Relaxed point defects in MgSiO3 (P21/c)

Each is one defect in a periodic cell, named by the atoms that it adds and removes. Nearby atoms may have rearranged, and its site needn't be the most stable one. Unless it was free, the lattice is the bulk crystal's, which may come from another functional.

One interstitial O atom (Mg16O49Si16, charge -2), loosely relaxed in r2SCAN:
81
Lattice="8.1878 0 5.0277 1.1867 8.8098 -5.0276 -1.1867 8.8098 5.0276" pbc="T T T"
O 1.337 10.099 -2.88
Mg 2.796 8.82 -2.606
O 3.794 7.322 -1.583
O 1.296 11.862 -1.479
Si 5.373 7.395 -1.27
O 1.441 5.734 -1.237
Si 0.823 10.235 -1.173
O 1.58 8.8 -0.991
O 6.041 8.822 -1.029
Mg 2.271 13.132 -0.281
Mg 2.159 4.128 -0.103
Mg 2.398 7.345 -0.087
O 5.676 6.317 -0.044
O 3.718 11.222 0.014
Mg 7.049 10.183 0.184
O 1.03 2.376 0.294
O 0.811 10.493 0.635
O 3.199 5.758 0.941
Si 8.615 7.334 0.855
O 3.19 14.63 0.922
O 3.374 8.73 1.054
O 0.906 13.13 1.123
O 7.637 8.527 1.197
Si 4.01 10.176 1.246
Si 4.772 14.604 1.233
Si 4.778 5.767 1.253
O 0.859 7.367 1.294
O 7.919 11.845 1.26
O 0.809 16.171 1.251
Si 0.114 11.769 1.38
O 0.894 4.366 1.474
O 5.471 4.357 1.494
O 5.465 13.196 1.486
O 5.581 10.231 1.593
Si 0.152 2.918 1.725
O 7.963 6.05 1.732
Mg 1.66 9.023 2.166
Mg 1.774 5.8 2.414
Mg 1.734 14.498 2.351
O 3.115 2.057 2.524
O 5.079 6.827 2.48
O 3.084 10.741 2.506
O 5.084 15.667 2.466
Mg 6.416 3.02 2.649
Mg 6.437 8.715 2.714
Mg 6.458 11.849 2.671
O 0.246 11.473 2.973
Si 8.066 5.796 3.386
O 2.605 7.436 3.443
Si 8.063 14.664 3.372
O 2.62 13.177 3.548
O 2.767 4.485 3.607
O 7.325 1.409 3.734
O 0.375 9.011 3.717
O 7.338 10.19 3.712
Si 3.364 11.788 3.748
Si 3.418 3.043 3.797
O 7.197 4.523 3.764
O 0.249 5.927 3.787
Si 4.183 7.418 3.753
O 7.143 13.429 3.763
O 4.893 8.82 4
Si -0.439 10.366 3.972
O 5.001 2.992 4.116
O 4.95 11.807 4.056
O 7.351 15.938 4.218
O 7.373 7.062 4.25
Mg 1.133 7.518 4.86
O 4.49 6.372 4.993
O 2.536 11.183 5.03
Mg 5.852 10.158 5.148
Mg 5.797 13.312 5.185
Mg 5.89 4.498 5.265
Si 7.489 7.367 5.895
O 2.011 8.8 6.125
O 6.684 11.797 6.159
O 6.621 8.647 6.286
Si 2.77 10.19 6.309
O 4.366 10.167 6.611
O 6.755 6.119 6.75
Mg 5.259 8.685 7.75

One interstitial O atom (Mg16O49Si16, charge -1, atomic moments summing to 0.9 μB), loosely relaxed in r2SCAN:
81
Lattice="8.1878 0 5.0277 1.1867 8.8098 -5.0276 -1.1867 8.8098 5.0276" pbc="T T T"
Mg 2.971 8.916 -2.688
O 1.403 11.516 -1.729
O 3.823 7.401 -1.571
O 1.448 5.789 -1.252
Si 5.408 7.392 -1.255
O 1.601 8.998 -1.265
O 6.141 8.782 -1.026
Si 0.699 10.249 -0.873
Mg 2.34 4.297 -0.216
Mg 2.341 7.443 -0.172
Mg 2.338 13.089 -0.21
O 5.692 6.318 -0.032
O 3.674 11.262 0.038
Mg 7.021 10.114 0.154
O 0.798 1.651 0.765
O 0.806 10.514 0.782
O 3.199 5.814 0.899
O 3.219 14.595 0.911
Si 8.677 7.407 1.037
O 3.289 8.788 1.011
Si 4.772 5.778 1.245
O 0.837 7.38 1.211
O 7.941 11.784 1.235
O 0.971 13.052 1.241
Si 4.806 14.606 1.229
O 1.101 4.14 1.292
Si 3.982 10.197 1.27
O 0.904 16.22 1.33
O 7.854 8.729 1.361
O 5.424 4.339 1.473
O 5.526 13.203 1.458
Si 0.137 2.93 1.64
O 5.566 10.223 1.585
Si 0.102 11.778 1.637
O 7.991 6.12 1.795
Mg 1.681 8.879 2.25
Mg 1.744 5.757 2.329
Mg 1.763 14.568 2.357
O 3.09 1.9 2.549
O 5.065 6.841 2.463
O 3.084 10.765 2.546
O 5.069 15.638 2.474
Mg 6.36 2.934 2.61
Mg 6.44 11.901 2.678
Mg 6.467 8.73 2.758
O 0.195 11.502 3.294
O 2.589 7.384 3.403
O 2.724 4.408 3.524
O 7.067 4.581 3.494
Si 8.02 5.907 3.504
O 2.696 13.226 3.52
Si 8.041 14.737 3.545
O 7.321 1.367 3.738
Si 4.17 7.429 3.729
O 0.373 8.939 3.739
Si 3.382 2.98 3.768
O 0.269 5.807 3.801
O 7.319 10.305 3.754
Si 3.394 11.818 3.774
O 7.215 13.398 3.83
O 4.822 8.864 3.949
O 7.439 7.407 4
O 4.965 2.931 4.09
Si -0.485 10.215 4.139
O 4.973 11.829 4.101
O 7.355 15.924 4.466
Mg 1.174 7.437 4.865
O 4.488 6.396 4.977
Mg 5.845 4.439 5.144
Mg 5.803 10.18 5.136
O 2.501 11.253 5.062
Mg 5.87 13.368 5.29
O 7.442 5.595 5.357
Si 7.42 7.296 5.795
O 2.11 8.767 6.018
O 6.667 8.72 6.087
Si 2.803 10.173 6.273
O 6.715 11.798 6.284
O 4.381 10.166 6.599
O 6.577 6.629 7.155
Mg 5.398 8.533 7.662

One interstitial O atom (Mg32O97Si32), loosely relaxed in r2SCAN:
161
Lattice="7.0011 0 10.0553 9.3746 8.8098 0.0001 -9.3746 8.8098 -0.0001" pbc="T T T"
O -5.701 11.294 0.064
O 3.671 11.282 0.053
Mg -2.338 4.523 0.211
Mg -2.377 10.163 0.185
Mg 7.003 10.15 0.154
Mg -2.339 13.322 0.222
O 0.8 1.697 0.773
O 0.807 10.504 0.793
O 3.225 5.818 0.894
Si -0.697 7.384 0.873
O 3.201 14.637 0.894
Si -0.712 16.19 0.885
O -6.085 8.803 0.997
O 3.282 8.788 0.983
O 0.968 4.249 1.218
Si -4.595 5.803 1.224
Si 4.802 5.806 1.241
O 0.885 7.414 1.221
O 0.972 13.059 1.233
O -1.476 2.985 1.266
O -1.56 8.661 1.283
O 7.807 8.66 1.289
Si -5.398 10.211 1.276
Si 3.963 10.193 1.254
O -1.465 11.802 1.276
O 0.867 16.211 1.25
O 5.485 4.397 1.521
O 5.432 13.175 1.459
Si 0.11 2.972 1.623
O -3.818 10.222 1.616
O 5.548 10.182 1.584
Si 0.116 11.781 1.642
O -1.361 6.119 1.735
O -1.404 14.918 1.74
Mg 1.792 5.774 2.32
Mg -7.629 8.918 2.304
Mg 1.741 8.912 2.294
Mg 1.778 14.569 2.339
O -4.286 6.874 2.442
O 5.108 6.89 2.451
O 3.077 1.924 2.576
O 3.091 10.722 2.571
Mg 6.316 11.754 2.6
Mg -2.925 8.699 2.732
Mg 6.448 8.684 2.732
Mg -2.972 11.86 2.692
O 0.203 2.721 3.283
O 0.213 11.524 3.299
O -2.572 4.736 3.376
Si 8.069 5.839 3.394
Si -1.278 5.87 3.422
O 2.641 7.413 3.412
O 2.623 16.203 3.421
O 2.697 4.421 3.504
O 2.706 13.216 3.507
O 0.329 5.89 3.7
O 0.385 8.975 3.743
O 9.745 8.979 3.742
Si 3.379 3.011 3.785
O 7.21 4.562 3.8
Si -5.169 7.4 3.752
Si 4.214 7.414 3.757
O -2.057 10.23 3.784
O 7.306 10.247 3.772
Si 3.384 11.803 3.787
O 0.275 14.629 3.757
O -4.482 8.809 4.028
O 4.907 8.819 4.035
O 4.959 2.994 4.124
Si 8.889 10.26 4.146
O 4.966 11.78 4.131
O -1.999 7.146 4.24
O 7.381 7.115 4.249
Si -0.478 10.248 4.152
O -1.593 4.588 4.614
Mg 1.133 4.329 4.802
Mg 1.197 7.464 4.843
Mg 1.151 13.107 4.811
Mg 10.558 7.461 4.852
O 4.513 6.33 4.968
O 4.508 15.128 4.968
O 2.481 2.489 5.085
O 2.488 11.286 5.089
Mg 5.843 4.511 5.243
Mg -3.567 10.165 5.197
Mg 5.815 10.16 5.22
Mg 5.831 13.306 5.281
O -0.381 10.509 5.809
O 8.98 10.514 5.802
O 2.034 5.83 5.931
Si -1.903 7.383 5.906
Si 7.477 7.374 5.907
O 2.031 14.627 5.927
O 2.107 8.799 6.026
O 11.477 8.807 6.019
O 6.722 2.994 6.297
Si 3.612 5.81 6.27
O -0.319 7.389 6.265
O 9.057 7.396 6.27
O -2.75 8.671 6.308
O 6.62 8.652 6.316
Si 2.793 10.208 6.305
Si 12.161 10.217 6.295
O 9.222 13.031 6.345
O -0.214 13.06 6.255
Si 3.609 14.611 6.27
O 6.713 11.767 6.355
O 4.295 4.4 6.547
O 4.367 1.417 6.631
O 4.37 10.218 6.648
O 4.286 13.198 6.558
Si -1.073 11.782 6.662
Si 8.303 11.77 6.693
O 6.787 6.101 6.759
O 6.768 14.944 6.786
Mg 0.553 8.914 7.322
Mg 9.934 8.916 7.328
Mg 0.609 5.772 7.386
Mg 9.968 5.757 7.363
O 3.917 6.893 7.482
O 3.915 15.695 7.477
O 1.895 10.731 7.605
O 11.268 10.738 7.601
Mg 5.216 3.052 7.713
Mg 14.628 8.702 7.743
Mg 5.215 11.853 7.74
Mg 5.26 8.703 7.768
O 8.4 2.707 8.319
O 8.405 11.51 8.348
Si 6.883 5.84 8.416
O 1.44 7.403 8.449
O 10.816 7.393 8.44
Si 6.878 14.661 8.429
O 1.516 13.223 8.534
O 1.528 4.426 8.558
O 6.13 1.412 8.803
O 6.026 4.561 8.823
O 8.465 5.816 8.779
Si 3.021 7.416 8.785
Si 12.396 7.407 8.779
O -0.809 8.965 8.767
O 8.566 8.962 8.768
O 6.13 10.218 8.831
Si 2.199 11.814 8.816
Si 11.576 11.818 8.814
O 6.023 13.378 8.833
O 8.459 14.637 8.79
O 13.08 8.817 9.049
O 3.705 8.823 9.064
Si 7.709 1.434 9.172
O 3.782 2.983 9.15
Si 7.71 10.236 9.193
O 3.777 11.8 9.163
O 6.196 7.115 9.269
O 6.188 15.929 9.288
Mg 9.339 4.296 9.835
Mg 9.331 13.108 9.837
Mg 9.373 7.45 9.867
Mg -0.007 7.461 9.882
O 3.323 6.332 9.995
O 12.701 6.328 9.994
